Relaxed crystal structures

Ba3SeO6 (R-3), relaxed in HSE06:
{"group": "R-3", "cell": {"a": 6.119, "c": 14.522}, "sites": [["Ba", "3a", 0, 0, 0], ["Ba", "6c", 0, 0, 0.2541], ["Se", "3b", 0, 0, 0.5], ["O", "18f", 0.0614, 0.4806, 0.2384]]}

Ba3SeO6 (C2/m), relaxed in HSE06:
{"group": "C2/m", "cell": {"a": 10.404, "b": 5.98, "c": 6.137, "beta": 124.71}, "sites": [["Ba", "2a", 0, 0, 0], ["Ba", "4i", 0.2446, 0, 0.7386], ["Se", "2d", 0, 0.5, 0.5], ["O", "4i", 0.294, 0, 0.2368], ["O", "8j", 0.0328, 0.2868, 0.3288]]}

Rb2Ca(SeO3)2 (R-3m), relaxed in HSE06:
{"group": "R-3m", "cell": {"a": 5.861, "c": 19.959}, "sites": [["Rb", "6c", 0, 0, 0.1976], ["Ca", "3a", 0, 0, 0], ["Se", "6c", 0, 0, 0.3744], ["O", "18h", 0.1518, 0.8482, 0.5912]]}

La4O4Se3 (Amm2), relaxed in HSEsol:
{"group": "Amm2", "cell": {"a": 8.467, "b": 4.06, "c": 13.1}, "sites": [["La", "2a", 0, 0, 0], ["La", "2b", 0.5, 0, 0.0176], ["La", "4c", 0.2363, 0, 0.6848], ["O", "2a", 0, 0, 0.5867], ["O", "2b", 0.5, 0, 0.6146], ["O", "4c", 0.2436, 0, 0.0895], ["Se", "2a", 0, 0, 0.3105], ["Se", "4c", 0.3556, 0, 0.3569]]}

K3Tl(SeO3)2 (P-3), relaxed in HSE06:
{"group": "P-3", "cell": {"a": 6.25, "c": 7.099}, "sites": [["K", "1a", 0, 0, 0], ["K", "2d", "1/3", "2/3", 0.3602], ["Tl", "1b", 0, 0, 0.5], ["Se", "2d", "1/3", "2/3", 0.8424], ["O", "6g", 0.1234, 0.3975, 0.7417]]}

La2O2Se (P-3m1), relaxed in HSE06:
{"group": "P-3m1", "cell": {"a": 4.079, "c": 7.158}, "sites": [["La", "2d", "1/3", "2/3", 0.289], ["O", "2d", "1/3", "2/3", 0.6236], ["Se", "1a", 0, 0, 0]]}
